Relaxed structures from a DFT study of these cases:
- MoCl5 adsorbed on a full inhibitor layer of pyrrole (bound by pyrrole → C4H4N* + ½ H2; 4.7 per nm²) on bare W(110)
- the reaction [C4H3N]H* + MoCl5 → [C4H3N]MoCl4* + HCl at a full inhibitor layer of pyrrole (bound by pyrrole → C4H4N* + ½ H2; 4.7 per nm²) on bare W(110)
- the reaction MoCl5 → MoCl4* + Cl* at a full inhibitor layer of pyrrole (bound by pyrrole → C4H4N* + ½ H2; 4.7 per nm²) on bare W(110)
- the reaction MoCl5 → MoCl4* + Cl* at a full inhibitor layer of pyrrole (bound by pyrrole → C4H4N* + ½ H2; 4.7 per nm²), less one molecule per cell, on bare W(110)

They can include metastable forms and reference structures, such as a clean host or a free molecule. Learned potentials proposed many of the starting structures, and made any amorphous part.

A slab (C28Cl4H27MoN7W84, net moment 2 μB), relaxed in r2SCAN+rVV10 with the first 42 atoms held:
151
Lattice="12.9382 0 0 -5.9863 11.47 0 0 0 27.5" pbc="T T F"
W 3.862 0.273 6
W 11.586 0.819 6
W 6.373 1.365 6
W 1.159 1.912 6
W 8.883 2.458 6
W 3.669 3.004 6
W -1.545 3.55 6
W 6.179 4.096 6
W 0.965 4.643 6
W 8.69 5.189 6
W 3.476 5.735 6
W -1.738 6.281 6
W 5.986 6.827 6
W 0.772 7.374 6
W 8.497 7.92 6
W 3.283 8.466 6
W -1.931 9.012 6
W 5.793 9.558 6
W 0.579 10.104 6
W -4.635 10.651 6
W 3.09 11.197 6
W 0 0 8.235
W 7.724 0.546 8.235
W 2.51 1.092 8.235
W 10.235 1.639 8.235
W 5.021 2.185 8.235
W -0.193 2.731 8.235
W 7.531 3.277 8.235
W 2.317 3.823 8.235
W 10.042 4.37 8.235
W 4.828 4.916 8.235
W -0.386 5.462 8.235
W 7.338 6.008 8.235
W 2.124 6.554 8.235
W -3.09 7.101 8.235
W 4.635 7.647 8.235
W -0.579 8.193 8.235
W 7.145 8.739 8.235
W 1.931 9.285 8.235
W -3.283 9.832 8.235
W 4.441 10.378 8.235
W -0.772 10.924 8.235
W 8.87 2.447 10.433
W 3.657 3.005 10.448
W 0.959 4.643 10.427
W -1.729 6.29 10.44
W 3.863 0.275 10.456
W 11.573 0.819 10.461
W 6.375 1.363 10.476
W 1.143 1.907 10.478
W -1.543 3.551 10.483
W 6.169 4.09 10.483
W 8.688 5.169 10.478
W 3.48 5.747 10.489
W 6.004 6.826 10.477
W 0.775 7.359 10.475
W 8.491 7.919 10.465
W 3.303 8.467 10.455
W -1.926 9.005 10.479
W 5.785 9.534 10.491
W 0.566 10.105 10.46
W -4.636 10.642 10.458
W 3.088 11.185 10.482
W 7.711 0.602 12.648
W 2.292 3.811 12.629
W 10.01 4.347 12.552
W 2.132 6.523 12.587
W -3.254 9.875 12.626
W 2.494 1.072 12.684
W 10.21 1.613 12.661
W 4.967 2.163 12.682
W -0.187 2.79 12.677
W 4.875 4.936 12.66
W 7.348 5.99 12.737
W -3.076 7.074 12.662
W -0.548 8.16 12.707
W 7.145 8.682 12.672
W 1.931 9.269 12.657
W 4.445 10.362 12.73
W -0.783 10.895 12.731
W 6.924 11.462 12.679
W 7.534 3.261 12.825
W -0.39 5.439 12.76
W 4.598 7.622 12.837
C -0.719 1.579 14.319
C 4.244 3.712 14.304
C -3.721 8.7 14.288
C 1.088 10.918 14.302
N 2.787 3.713 14.643
C 10.474 0.074 14.749
N 10.786 1.485 14.682
C 2.38 2.343 14.705
C 7.484 7.198 14.75
C 0.754 8.633 14.709
N 7.79 8.611 14.674
C -0.546 9.329 14.706
C 1.781 9.68 14.695
C -0.101 0.336 14.797
C 3.585 1.537 14.763
C 4.746 2.416 14.784
C 8.769 6.49 14.81
C -3.103 7.468 14.778
N -0.316 10.778 14.798
C 5.763 10.837 14.807
C -0.449 5.058 14.867
C 7.628 3.315 14.954
C 4.252 7.367 14.982
H 3.555 0.567 15.232
H 10.551 4.262 15.232
H 4.445 5.266 15.222
H -1.422 8.98 15.243
H 1.496 2.142 15.293
H 8.843 5.549 15.327
H 0.882 7.726 15.281
H 5.83 9.88 15.292
H 0.783 0.234 15.417
H 5.588 2.277 15.443
H 2.442 4.329 15.377
H 6.658 6.969 15.409
H -2.219 7.357 15.392
H 2.552 9.646 15.437
H 3.654 11.28 15.393
H 8.354 1.409 15.503
H 10.465 2.062 15.455
H 7.566 9.169 15.496
N -1.527 4.613 15.629
H 6.517 5.108 15.554
H 1.466 5.866 15.649
N 4.28 6.164 15.691
N 8.207 2.362 15.811
C 7.081 4.249 15.858
C 0.505 5.41 15.854
H 4.155 9.382 15.931
C 4.192 8.318 16.035
Cl -3.095 10.436 16.762
Mo -0.686 10.722 16.892
C -1.294 4.685 16.967
C 4.261 6.33 17.035
C 8.023 2.677 17.122
C -0.02 5.197 17.14
C 7.348 3.882 17.182
C 4.201 7.688 17.287
Cl 1.65 10.957 17.436
H -2.041 4.384 17.684
H 4.288 5.481 17.701
H 8.321 1.998 17.903
Cl -0.617 8.743 18.03
Cl 4.93 1.144 18.089
H 7.064 4.405 18.082
H 0.454 5.409 18.084
H 4.148 8.165 18.252

A slab (C24Cl5H24MoN6W84, net moment 2.8 μB), relaxed in r2SCAN+rVV10 with the first 42 atoms held:
144
Lattice="12.9382 0 0 -5.9863 11.47 0 0 0 27.5" pbc="T T F"
W 3.862 0.273 6
W 11.586 0.819 6
W 6.373 1.365 6
W 1.159 1.912 6
W 8.883 2.458 6
W 3.669 3.004 6
W -1.545 3.55 6
W 6.179 4.096 6
W 0.965 4.643 6
W 8.69 5.189 6
W 3.476 5.735 6
W -1.738 6.281 6
W 5.986 6.827 6
W 0.772 7.374 6
W 8.497 7.92 6
W 3.283 8.466 6
W -1.931 9.012 6
W 5.793 9.558 6
W 0.579 10.104 6
W -4.635 10.651 6
W 3.09 11.197 6
W 0 0 8.235
W 7.724 0.546 8.235
W 2.51 1.092 8.235
W 10.235 1.639 8.235
W 5.021 2.185 8.235
W -0.193 2.731 8.235
W 7.531 3.277 8.235
W 2.317 3.823 8.235
W 10.042 4.37 8.235
W 4.828 4.916 8.235
W -0.386 5.462 8.235
W 7.338 6.008 8.235
W 2.124 6.554 8.235
W -3.09 7.101 8.235
W 4.635 7.647 8.235
W -0.579 8.193 8.235
W 7.145 8.739 8.235
W 1.931 9.285 8.235
W -3.283 9.832 8.235
W 4.441 10.378 8.235
W -0.772 10.924 8.235
W 3.86 0.278 10.448
W 8.878 2.457 10.447
W 0.569 10.103 10.449
W 11.585 0.827 10.476
W 6.381 1.373 10.47
W 1.143 1.901 10.482
W 3.655 3.01 10.467
W -1.547 3.539 10.501
W 6.169 4.089 10.497
W 0.947 4.629 10.463
W 8.686 5.17 10.488
W 3.467 5.719 10.483
W -1.724 6.284 10.459
W 5.994 6.819 10.469
W 0.782 7.372 10.463
W 8.495 7.918 10.457
W 3.299 8.457 10.462
W -1.929 9 10.47
W 5.795 9.546 10.455
W -4.631 10.64 10.457
W 3.088 11.185 10.468
W 7.74 0.575 12.627
W 10.041 4.34 12.597
W -0.362 5.527 12.633
W 2.134 6.504 12.618
W 4.633 7.659 12.626
W -3.259 9.88 12.633
W -0.786 10.894 12.641
W 2.468 1.079 12.683
W 10.206 1.57 12.666
W 4.97 2.152 12.686
W 2.293 3.808 12.676
W 4.881 4.908 12.72
W 7.352 5.979 12.723
W -3.093 7.106 12.687
W -0.581 8.18 12.725
W 7.133 8.682 12.653
W 1.895 9.285 12.658
W 4.433 10.33 12.705
W 6.903 11.433 12.677
W -0.189 2.79 12.833
W 7.571 3.251 12.834
C 12.194 1.415 14.337
C 4.266 3.664 14.331
C -3.792 8.722 14.325
C 1.21 10.843 14.303
C -0.96 4.173 14.402
N 10.757 1.354 14.699
C 2.374 2.338 14.748
N 2.817 3.707 14.689
C 7.366 7.227 14.723
N 7.704 8.63 14.665
N -0.239 10.736 14.666
C 4.442 11.421 14.736
C 12.786 0.167 14.814
C 3.56 1.502 14.816
C 4.741 2.356 14.808
C 8.631 6.495 14.779
Cl 3.619 6.847 14.817
C -3.211 7.462 14.796
C 0.752 8.62 14.833
C -0.529 9.314 14.756
C 1.82 9.603 14.787
C 5.686 10.69 14.818
H 9.943 3.498 14.862
C 7.63 3.162 14.976
N 10.727 4.115 15.085
H 0.857 5.223 15.115
C -0.193 5.027 15.237
H 3.517 0.532 15.297
H 8.253 1.173 15.28
H 1.486 2.152 15.337
H 8.671 5.542 15.273
H 0.853 7.658 15.317
H 5.671 9.734 15.317
H 0.734 0.065 15.428
H 6.53 6.982 15.368
H -2.339 7.335 15.42
H -1.371 9.06 15.387
H 2.712 9.502 15.39
H 3.616 11.147 15.377
H 10.5 1.867 15.539
H 5.583 2.219 15.469
H 2.612 4.291 15.518
H 7.407 9.199 15.452
H -0.516 11.32 15.451
N 8.103 2.072 15.725
H 6.597 4.945 15.772
C 7.11 4.02 15.968
C -2.169 4.81 16.264
C -0.941 5.401 16.379
H 9.922 4.797 16.934
C 7.854 2.215 17.058
C 7.257 3.448 17.243
H -0.577 5.965 17.224
Cl 2.392 5.108 17.471
Cl 4.049 9.526 17.451
Mo 3.506 7.221 17.702
H 8.117 1.439 17.761
Cl 5.701 6.559 17.831
H 6.945 3.876 18.183
Cl 2.612 7.538 19.77

A slab (C24Cl5H24MoN6W84, net moment 2.9 μB), relaxed in r2SCAN+rVV10 with the first 42 atoms held:
144
Lattice="12.9382 0 0 -5.9863 11.47 0 0 0 27.5" pbc="T T F"
W 3.862 0.273 6
W 11.586 0.819 6
W 6.373 1.365 6
W 1.159 1.912 6
W 8.883 2.458 6
W 3.669 3.004 6
W -1.545 3.55 6
W 6.179 4.096 6
W 0.965 4.643 6
W 8.69 5.189 6
W 3.476 5.735 6
W -1.738 6.281 6
W 5.986 6.827 6
W 0.772 7.374 6
W 8.497 7.92 6
W 3.283 8.466 6
W -1.931 9.012 6
W 5.793 9.558 6
W 0.579 10.104 6
W -4.635 10.651 6
W 3.09 11.197 6
W 0 0 8.235
W 7.724 0.546 8.235
W 2.51 1.092 8.235
W 10.235 1.639 8.235
W 5.021 2.185 8.235
W -0.193 2.731 8.235
W 7.531 3.277 8.235
W 2.317 3.823 8.235
W 10.042 4.37 8.235
W 4.828 4.916 8.235
W -0.386 5.462 8.235
W 7.338 6.008 8.235
W 2.124 6.554 8.235
W -3.09 7.101 8.235
W 4.635 7.647 8.235
W -0.579 8.193 8.235
W 7.145 8.739 8.235
W 1.931 9.285 8.235
W -3.283 9.832 8.235
W 4.441 10.378 8.235
W -0.772 10.924 8.235
W 3.86 0.277 10.448
W 8.877 2.457 10.445
W 11.585 0.826 10.477
W 6.381 1.373 10.47
W 1.142 1.9 10.48
W 3.654 3.008 10.464
W -1.547 3.539 10.501
W 6.169 4.089 10.497
W 0.946 4.628 10.462
W 8.688 5.169 10.488
W 3.466 5.719 10.481
W -1.723 6.285 10.457
W 5.994 6.82 10.469
W 0.782 7.373 10.464
W 8.495 7.919 10.457
W 3.3 8.457 10.465
W -1.929 9.001 10.469
W 5.794 9.546 10.457
W 0.569 10.104 10.45
W -4.632 10.64 10.457
W 3.089 11.187 10.468
W 7.744 0.579 12.629
W 10.041 4.342 12.597
W -0.362 5.524 12.633
W 2.133 6.502 12.617
W 4.631 7.657 12.63
W -3.261 9.881 12.634
W -0.784 10.893 12.644
W 2.466 1.076 12.679
W 10.205 1.576 12.665
W 4.97 2.15 12.687
W 2.293 3.806 12.668
W 4.88 4.909 12.712
W 7.351 5.98 12.716
W -3.088 7.107 12.679
W -0.574 8.181 12.727
W 7.133 8.685 12.657
W 1.899 9.288 12.661
W 4.43 10.332 12.713
W 6.897 11.433 12.677
W -0.192 2.791 12.84
W 7.567 3.258 12.837
C 12.18 1.411 14.339
C 4.26 3.667 14.326
C -3.792 8.723 14.324
C 1.228 10.85 14.311
C -0.936 4.181 14.412
N 10.743 1.345 14.705
C 2.375 2.326 14.73
N 2.809 3.699 14.677
C 7.388 7.205 14.703
N 7.705 8.613 14.667
N -0.223 10.75 14.666
C 12.775 0.167 14.82
C 3.569 1.497 14.802
C 4.743 2.362 14.805
C 8.66 6.487 14.769
Cl 3.576 6.834 14.82
C -3.197 7.466 14.79
C 0.75 8.624 14.821
C -0.523 9.331 14.751
C 1.828 9.6 14.789
C 4.438 11.409 14.768
H 9.969 3.519 14.886
C 5.681 10.691 14.854
C 7.608 3.215 14.99
N 10.761 4.125 15.11
H 0.885 5.242 15.098
C -0.163 5.048 15.23
H 3.532 0.529 15.286
H 8.225 1.228 15.297
H 1.494 2.136 15.33
H 8.709 5.534 15.262
H 6.551 6.964 15.343
H 0.849 7.675 15.327
H 5.683 9.727 15.339
H 0.74 0.066 15.409
H -2.32 7.346 15.409
H -1.366 9.08 15.383
H 2.706 9.475 15.406
H 3.597 11.141 15.394
H 10.487 1.873 15.535
H 5.58 2.229 15.473
H 2.598 4.258 15.525
H 7.399 9.136 15.484
H -0.503 11.333 15.451
N 8.07 2.125 15.744
H 6.583 5.006 15.768
C 7.08 4.074 15.977
C -2.127 4.836 16.279
C -0.901 5.434 16.374
H 9.969 4.832 16.956
C 7.8 2.266 17.075
H -0.527 6.016 17.203
C 7.205 3.501 17.254
Cl 5.655 8.332 17.314
Cl 2.421 4.844 17.506
Mo 3.887 6.742 17.638
H 8.049 1.49 17.783
Cl 2.201 8.274 17.943
H 6.881 3.925 18.192
Cl 4.814 5.983 19.577

A slab (C24Cl5H24MoN6W84, net moment 2.8 μB), relaxed in r2SCAN+rVV10 with the first 42 atoms held:
144
Lattice="12.9382 0 0 -5.9863 11.47 0 0 0 27.5" pbc="T T F"
W 3.862 0.273 6
W 11.586 0.819 6
W 6.373 1.365 6
W 1.159 1.912 6
W 8.883 2.458 6
W 3.669 3.004 6
W -1.545 3.55 6
W 6.179 4.096 6
W 0.965 4.643 6
W 8.69 5.189 6
W 3.476 5.735 6
W -1.738 6.281 6
W 5.986 6.827 6
W 0.772 7.374 6
W 8.497 7.92 6
W 3.283 8.466 6
W -1.931 9.012 6
W 5.793 9.558 6
W 0.579 10.104 6
W -4.635 10.651 6
W 3.09 11.197 6
W 0 0 8.235
W 7.724 0.546 8.235
W 2.51 1.092 8.235
W 10.235 1.639 8.235
W 5.021 2.185 8.235
W -0.193 2.731 8.235
W 7.531 3.277 8.235
W 2.317 3.823 8.235
W 10.042 4.37 8.235
W 4.828 4.916 8.235
W -0.386 5.462 8.235
W 7.338 6.008 8.235
W 2.124 6.554 8.235
W -3.09 7.101 8.235
W 4.635 7.647 8.235
W -0.579 8.193 8.235
W 7.145 8.739 8.235
W 1.931 9.285 8.235
W -3.283 9.832 8.235
W 4.441 10.378 8.235
W -0.772 10.924 8.235
W 3.86 0.278 10.448
W 8.877 2.457 10.446
W 0.569 10.103 10.449
W 11.586 0.827 10.475
W 6.38 1.372 10.47
W 1.143 1.901 10.481
W 3.655 3.01 10.468
W -1.547 3.539 10.501
W 6.168 4.089 10.499
W 0.946 4.629 10.464
W 8.686 5.169 10.489
W 3.466 5.719 10.483
W -1.725 6.284 10.459
W 5.994 6.819 10.47
W 0.781 7.371 10.463
W 8.495 7.918 10.458
W 3.299 8.457 10.462
W -1.929 9 10.47
W 5.795 9.547 10.454
W -4.631 10.64 10.456
W 3.088 11.186 10.466
W 7.74 0.575 12.627
W 10.04 4.342 12.597
W -0.362 5.525 12.635
W 2.132 6.501 12.617
W 4.635 7.663 12.622
W -3.259 9.881 12.633
W -0.785 10.892 12.643
W 2.466 1.078 12.682
W 10.205 1.569 12.664
W 4.969 2.151 12.687
W 2.292 3.807 12.677
W 4.881 4.911 12.726
W 7.351 5.98 12.724
W -3.094 7.106 12.686
W -0.578 8.178 12.725
W 7.133 8.683 12.655
W 1.897 9.284 12.655
W 4.433 10.331 12.705
W 6.901 11.433 12.675
W -0.19 2.789 12.834
W 7.571 3.251 12.834
C 12.193 1.415 14.338
C 4.265 3.662 14.333
C -3.789 8.72 14.325
C 1.212 10.841 14.303
C -0.963 4.174 14.401
N 10.757 1.352 14.698
C 2.375 2.334 14.747
N 2.816 3.704 14.69
C 7.366 7.228 14.725
N 7.706 8.63 14.667
N -0.236 10.733 14.667
C 4.443 11.419 14.74
C 12.785 0.168 14.816
C 3.561 1.499 14.816
C 4.741 2.354 14.808
C 8.629 6.494 14.779
Cl 3.632 6.833 14.803
C -3.211 7.459 14.796
C 0.755 8.617 14.828
C -0.526 9.31 14.753
C 1.824 9.6 14.784
C 5.688 10.692 14.827
H 9.94 3.501 14.863
C 7.629 3.16 14.977
N 10.726 4.115 15.087
H 0.856 5.221 15.111
C -0.194 5.028 15.234
H 3.52 0.53 15.297
H 8.252 1.171 15.277
H 1.487 2.148 15.338
H 8.669 5.541 15.275
H 0.858 7.656 15.314
H 5.673 9.735 15.325
H 0.748 0.065 15.408
H 6.53 6.984 15.371
H -2.339 7.33 15.42
H -1.368 9.054 15.384
H 2.714 9.499 15.389
H 3.617 11.145 15.38
H 10.497 1.867 15.537
H 5.584 2.217 15.468
H 2.612 4.286 15.524
H 7.411 9.199 15.455
H -0.513 11.314 15.454
N 8.102 2.069 15.724
H 6.593 4.94 15.774
C 7.105 4.015 15.969
C -2.168 4.81 16.266
C -0.94 5.401 16.378
H 9.924 4.796 16.937
C 7.844 2.206 17.056
C 7.244 3.438 17.243
H -0.574 5.963 17.223
Cl 2.388 5.085 17.465
Cl 4.021 9.518 17.455
Mo 3.479 7.213 17.701
H 8.104 1.427 17.758
Cl 5.674 6.549 17.828
H 6.924 3.861 18.182
Cl 2.51 7.54 19.732

A slab (C24Cl5H24MoN6W84, net moment 2.9 μB), relaxed in r2SCAN+rVV10 with the first 42 atoms held:
144
Lattice="12.9382 0 0 -5.9863 11.47 0 0 0 27.5" pbc="T T F"
W 3.862 0.273 6
W 11.586 0.819 6
W 6.373 1.365 6
W 1.159 1.912 6
W 8.883 2.458 6
W 3.669 3.004 6
W -1.545 3.55 6
W 6.179 4.096 6
W 0.965 4.643 6
W 8.69 5.189 6
W 3.476 5.735 6
W -1.738 6.281 6
W 5.986 6.827 6
W 0.772 7.374 6
W 8.497 7.92 6
W 3.283 8.466 6
W -1.931 9.012 6
W 5.793 9.558 6
W 0.579 10.104 6
W -4.635 10.651 6
W 3.09 11.197 6
W 0 0 8.235
W 7.724 0.546 8.235
W 2.51 1.092 8.235
W 10.235 1.639 8.235
W 5.021 2.185 8.235
W -0.193 2.731 8.235
W 7.531 3.277 8.235
W 2.317 3.823 8.235
W 10.042 4.37 8.235
W 4.828 4.916 8.235
W -0.386 5.462 8.235
W 7.338 6.008 8.235
W 2.124 6.554 8.235
W -3.09 7.101 8.235
W 4.635 7.647 8.235
W -0.579 8.193 8.235
W 7.145 8.739 8.235
W 1.931 9.285 8.235
W -3.283 9.832 8.235
W 4.441 10.378 8.235
W -0.772 10.924 8.235
W 3.86 0.277 10.448
W 8.877 2.457 10.445
W 0.569 10.104 10.45
W 11.585 0.826 10.477
W 6.381 1.373 10.471
W 1.142 1.9 10.48
W 3.654 3.009 10.464
W -1.547 3.539 10.502
W 6.169 4.089 10.498
W 0.945 4.629 10.463
W 8.688 5.169 10.488
W 3.466 5.719 10.48
W -1.723 6.285 10.458
W 5.995 6.82 10.469
W 0.782 7.373 10.463
W 8.495 7.919 10.457
W 3.3 8.457 10.464
W -1.929 9.001 10.469
W 5.794 9.546 10.457
W -4.632 10.64 10.457
W 3.088 11.187 10.469
W 7.744 0.579 12.629
W 10.042 4.342 12.599
W -0.362 5.525 12.633
W 2.134 6.502 12.616
W 4.631 7.658 12.63
W -3.259 9.882 12.633
W -0.784 10.893 12.644
W 2.466 1.077 12.678
W 10.204 1.576 12.665
W 4.97 2.15 12.687
W 2.292 3.806 12.668
W 4.878 4.911 12.714
W 7.351 5.981 12.716
W -3.088 7.107 12.679
W -0.574 8.181 12.726
W 7.134 8.685 12.657
W 1.899 9.288 12.66
W 4.43 10.332 12.713
W 6.897 11.433 12.676
W -0.193 2.79 12.84
W 7.567 3.258 12.838
C 12.179 1.41 14.34
C 4.258 3.668 14.326
C -3.789 8.724 14.324
C 1.229 10.849 14.311
C -0.939 4.179 14.41
N 10.742 1.344 14.705
C 2.373 2.327 14.73
N 2.807 3.699 14.677
C 7.389 7.209 14.703
N 7.708 8.617 14.666
N -0.222 10.75 14.666
C 12.773 0.166 14.821
C 3.567 1.498 14.801
C 4.742 2.363 14.805
C 8.66 6.489 14.766
Cl 3.582 6.83 14.821
C -3.195 7.467 14.789
C 0.75 8.624 14.82
C -0.523 9.331 14.751
C 1.829 9.599 14.788
C 4.437 11.408 14.769
H 9.967 3.518 14.886
C 5.678 10.69 14.857
C 7.607 3.216 14.991
N 10.758 4.124 15.109
H 0.884 5.24 15.093
C -0.165 5.047 15.225
H 3.531 0.53 15.285
H 8.221 1.228 15.299
H 1.492 2.137 15.33
H 8.708 5.536 15.26
H 6.552 6.969 15.345
H 0.849 7.674 15.325
H 5.681 9.726 15.342
H 0.741 0.063 15.405
H -2.32 7.345 15.409
H -1.365 9.08 15.383
H 2.707 9.474 15.404
H 3.594 11.141 15.393
H 10.485 1.873 15.535
H 5.577 2.231 15.475
H 2.596 4.26 15.526
H 7.401 9.14 15.484
H -0.503 11.333 15.451
N 8.067 2.126 15.746
H 6.585 5.009 15.769
C 7.08 4.076 15.978
C -2.128 4.836 16.278
C -0.901 5.434 16.37
H 9.969 4.834 16.955
C 7.797 2.268 17.076
H -0.526 6.016 17.199
C 7.203 3.503 17.255
Cl 5.668 8.324 17.323
Cl 2.425 4.845 17.5
Mo 3.891 6.743 17.636
H 8.043 1.491 17.785
Cl 2.214 8.286 17.936
H 6.88 3.929 18.193
Cl 4.793 5.996 19.592

A slab (C24Cl5H24MoN6W84, net moment 1.9 μB), relaxed in r2SCAN+rVV10 with the first 42 atoms held:
144
Lattice="12.9382 0 0 -5.9863 11.47 0 0 0 27.5" pbc="T T F"
W 3.862 0.273 6
W 11.586 0.819 6
W 6.373 1.365 6
W 1.159 1.912 6
W 8.883 2.458 6
W 3.669 3.004 6
W -1.545 3.55 6
W 6.179 4.096 6
W 0.965 4.643 6
W 8.69 5.189 6
W 3.476 5.735 6
W -1.738 6.281 6
W 5.986 6.827 6
W 0.772 7.374 6
W 8.497 7.92 6
W 3.283 8.466 6
W -1.931 9.012 6
W 5.793 9.558 6
W 0.579 10.104 6
W -4.635 10.651 6
W 3.09 11.197 6
W 0 0 8.235
W 7.724 0.546 8.235
W 2.51 1.092 8.235
W 10.235 1.639 8.235
W 5.021 2.185 8.235
W -0.193 2.731 8.235
W 7.531 3.277 8.235
W 2.317 3.823 8.235
W 10.042 4.37 8.235
W 4.828 4.916 8.235
W -0.386 5.462 8.235
W 7.338 6.008 8.235
W 2.124 6.554 8.235
W -3.09 7.101 8.235
W 4.635 7.647 8.235
W -0.579 8.193 8.235
W 7.145 8.739 8.235
W 1.931 9.285 8.235
W -3.283 9.832 8.235
W 4.441 10.378 8.235
W -0.772 10.924 8.235
W 3.875 0.284 10.424
W 3.664 3.003 10.435
W 0.958 4.653 10.448
W -4.637 10.643 10.428
W 11.56 0.816 10.453
W 6.372 1.372 10.453
W 1.144 1.904 10.45
W 8.87 2.461 10.463
W -1.558 3.553 10.498
W 6.176 4.101 10.475
W 8.69 5.188 10.519
W 3.476 5.731 10.494
W -1.731 6.284 10.464
W 6.002 6.814 10.489
W 0.771 7.353 10.511
W 8.492 7.908 10.474
W 3.288 8.444 10.488
W -1.921 8.993 10.459
W 5.783 9.53 10.475
W 0.572 10.101 10.451
W 3.092 11.182 10.48
W 7.737 0.552 12.583
W 2.517 1.066 12.646
W -0.158 2.703 12.631
W 2.28 3.782 12.611
W 10.072 4.382 12.61
W -3.257 9.925 12.559
W -0.787 10.905 12.618
W 6.924 11.43 12.622
W 5 2.194 12.704
W 7.495 3.264 12.711
W 4.803 4.941 12.657
W 2.124 6.501 12.727
W -3.055 7.104 12.73
W 4.612 7.615 12.739
W -0.564 8.184 12.731
W 7.157 8.687 12.653
W 1.893 9.268 12.721
W 4.438 10.373 12.708
W 10.215 1.605 12.752
W -0.379 5.379 12.799
W 7.388 6.029 12.881
C -0.548 1.434 14.303
C -3.784 8.884 14.252
C 1.256 10.911 14.325
C 8.873 2.823 14.396
C 4.054 3.718 14.457
N 2.607 3.484 14.643
N -0.194 10.924 14.627
N 10.985 1.381 14.693
C 2.4 2.073 14.69
N 7.757 8.74 14.662
C -0.619 9.557 14.698
C 10.586 0.003 14.788
C 0.009 0.171 14.778
C 3.678 1.432 14.768
C 4.742 2.43 14.803
H 10.267 4.553 14.801
C 7.536 7.33 14.813
C -3.084 7.724 14.797
C 0.588 8.735 14.794
C 1.758 9.627 14.821
C 5.834 10.737 14.833
Cl 6.77 4.64 14.934
C -0.447 4.97 14.938
C 8.839 6.692 14.893
H 7.821 1.125 15.136
Cl 4.628 7.977 15.113
H 3.735 0.456 15.226
C 9.611 3.759 15.163
H 1.562 1.754 15.287
Cl 2.228 6.267 15.262
H -1.24 6.851 15.284
H -1.495 9.397 15.309
H 5.833 9.78 15.313
H -5.027 11.447 15.254
H 5.503 0.081 15.371
N 8.323 1.988 15.392
H 2.154 4.013 15.391
H 0.591 7.821 15.362
H 7.476 9.317 15.446
H 10.761 1.993 15.477
H 8.958 5.82 15.51
H 2.589 9.458 15.494
H 3.773 11.248 15.451
H 5.514 2.403 15.564
Mo 4.541 5.556 15.562
H 6.793 7.09 15.554
H -2.378 7.866 15.604
H 0.268 3.02 15.69
N -0.871 6.029 15.722
C -0.058 4.018 15.908
C 9.489 3.495 16.528
C 8.656 2.384 16.632
C -0.725 5.817 17.055
C -0.214 4.542 17.202
H 9.938 4.046 17.337
Cl 3.761 4.069 17.3
H 8.286 1.871 17.506
Cl 5.746 6.432 17.497
H -0.979 6.573 17.782
H 0.03 4.056 18.133
